Relaxed structures: P-3m1 La2O2Se(0001) on Fm-3m MgO(100)

3 cells of La2O2Se(0001) on 5 of MgO(100), with [11-20] along [001]; the film is strained by +2.7% and −1.2% in the plane and −0.6% along its normal. The learned potential PET-MAD placed the film on the substrate, for up to three pairs of terminations. DFT then relaxed up to 6 Å on each side of the interface, with the rest of the substrate held and the rest of the film rigid, and the same atoms of each slab alone.

The interface (18 La, 45 Mg, 63 O and 9 Se atoms), relaxed in r2SCAN+rVV10:
135
Lattice="2.9591 2.9591 0 -8.8772 5.9181 0 0 0 51.84" pbc="T T F"
O -1.482 1.479 6.558
O 1.477 1.479 6.558
Mg -2.962 2.959 6.574
Mg -0.003 2.959 6.574
Mg 2.956 2.959 6.574
O -4.441 4.438 6.558
O -1.482 4.438 6.558
Mg -5.921 5.918 6.574
Mg -2.962 5.918 6.574
O -4.441 7.397 6.558
Mg -1.482 1.479 8.662
Mg 1.477 1.479 8.662
O -2.962 2.958 8.681
O -0.003 2.958 8.681
O 2.956 2.958 8.681
Mg -4.441 4.439 8.662
Mg -1.482 4.439 8.662
O -5.921 5.918 8.681
O -2.962 5.918 8.681
Mg -4.441 7.397 8.662
O -1.481 1.479 10.774
O 1.478 1.479 10.774
Mg -2.961 2.959 10.757
Mg -0.002 2.959 10.757
Mg 2.957 2.959 10.757
O -4.44 4.438 10.774
O -1.481 4.438 10.774
Mg -5.92 5.918 10.757
Mg -2.961 5.918 10.757
O -4.44 7.397 10.774
O 0 0 12.857
Mg -1.479 1.479 12.857
Mg 1.48 1.48 12.857
O -2.959 2.959 12.857
O 0 2.959 12.857
Mg -4.439 4.439 12.857
Mg -1.479 4.439 12.857
O -5.918 5.918 12.857
O -2.959 5.918 12.857
Mg -4.439 7.398 12.857
Mg 0 0 14.949
O -1.479 1.479 14.949
O 1.48 1.48 14.949
Mg -2.959 2.959 14.949
Mg 0 2.959 14.949
O -4.439 4.439 14.949
O -1.479 4.439 14.949
Mg -5.918 5.918 14.949
Mg -2.959 5.918 14.949
O -4.439 7.398 14.949
O 0 0 17.041
Mg -1.479 1.479 17.041
Mg 1.48 1.48 17.041
O -2.959 2.959 17.041
O 0 2.959 17.041
Mg -4.439 4.439 17.041
Mg -1.479 4.439 17.041
O -5.918 5.918 17.041
O -2.959 5.918 17.041
Mg -4.439 7.398 17.041
O -1.471 1.472 19.109
Mg -2.979 2.979 19.123
Mg 0.004 2.956 19.108
O -1.491 4.451 19.123
O -7.382 7.381 19.147
Mg -5.897 8.854 19.142
O -4.455 4.452 19.165
Mg -5.911 5.908 19.17
Mg -2.975 5.932 19.167
O -4.435 7.392 19.176
Mg -1.469 1.474 21.144
O 0.008 2.955 21.142
O -2.975 2.975 21.175
Mg -1.505 4.465 21.191
Mg -7.381 7.378 21.244
O -2.97 5.924 21.316
O -5.891 8.848 21.256
Mg -4.468 4.463 21.355
O -5.928 5.921 21.378
Mg -4.417 7.37 21.366
O -1.482 1.494 23.156
Mg -2.905 2.911 23.162
Mg -0.02 2.991 23.153
Mg -0.065 0.059 23.305
O -1.42 4.384 23.299
O 1.38 1.574 23.425
O -4.366 4.354 23.513
Mg -2.859 5.806 23.634
O -4.472 7.413 23.645
Mg -6.004 5.986 23.67
O -2.619 5.532 25.775
O -6.429 6.377 25.785
O -1.643 1.479 25.996
La 0.704 2.181 26.421
La -3.305 3.182 26.398
La -4.236 7.138 26.367
Se -0.983 3.835 28.433
Se -5.887 8.754 28.445
Se -4.889 4.806 28.456
La -1.634 1.535 30.492
La -2.614 5.477 30.49
La -6.554 6.458 30.496
O 0.66 2.202 31.119
O -3.285 3.189 31.119
O -4.272 7.134 31.119
O -1.617 1.519 32.878
O -2.604 5.465 32.878
O -6.549 6.451 32.878
La 0.673 2.19 33.503
La -3.272 3.176 33.503
La -4.259 7.122 33.503
Se -0.97 3.834 35.555
Se -4.916 4.821 35.555
Se -5.902 8.766 35.555
La -1.629 1.534 37.605
La -2.616 5.479 37.605
La -6.561 6.465 37.605
O 0.66 2.202 38.231
O -3.285 3.189 38.231
O -4.272 7.134 38.231
O -1.617 1.519 39.99
O -2.604 5.465 39.99
O -6.549 6.451 39.99
La 0.673 2.19 40.615
La -3.272 3.176 40.615
La -4.259 7.122 40.615
Se -0.983 3.844 42.679
Se -4.928 4.83 42.679
Se -5.914 8.776 42.679
La -1.652 1.553 44.746
La -2.638 5.498 44.746
La -6.584 6.485 44.746
O 0.663 2.193 45.283
O -3.283 3.18 45.283
O -4.269 7.125 45.283

The strained slab of P-3m1 La2O2Se(0001) alone (18 La, 18 O and 9 Se atoms), relaxed in r2SCAN+rVV10:
45
Lattice="2.9591 2.9591 0 -8.8772 5.9181 0 0 0 33.6" pbc="T T F"
O -1.628 1.512 7.091
O -2.615 5.457 7.09
O -6.562 6.442 7.091
La 0.684 2.159 7.638
La -3.26 3.146 7.637
La -4.246 7.092 7.637
Se -0.971 3.814 9.685
Se -4.916 4.8 9.685
Se -5.903 8.745 9.685
La -1.638 1.52 11.735
La -2.623 5.466 11.735
La -6.569 6.452 11.735
O 0.65 2.193 12.363
O -3.295 3.18 12.363
O -4.281 7.125 12.363
O -1.627 1.51 14.122
O -2.613 5.456 14.122
O -6.559 6.442 14.122
La 0.663 2.181 14.747
La -3.282 3.167 14.747
La -4.269 7.113 14.747
Se -0.98 3.825 16.799
Se -4.925 4.812 16.799
Se -5.912 8.757 16.799
La -1.639 1.525 18.849
La -2.625 5.47 18.849
La -6.571 6.457 18.849
O 0.65 2.193 19.475
O -3.295 3.18 19.475
O -4.281 7.125 19.475
O -1.627 1.51 21.234
O -2.613 5.456 21.234
O -6.559 6.442 21.234
La 0.663 2.181 21.859
La -3.282 3.167 21.859
La -4.269 7.113 21.859
Se -0.992 3.835 23.923
Se -4.938 4.821 23.923
Se -5.924 8.767 23.923
La -1.661 1.544 25.99
La -2.648 5.489 25.99
La -6.593 6.476 25.99
O 0.653 2.184 26.527
O -3.292 3.171 26.527
O -4.279 7.116 26.527
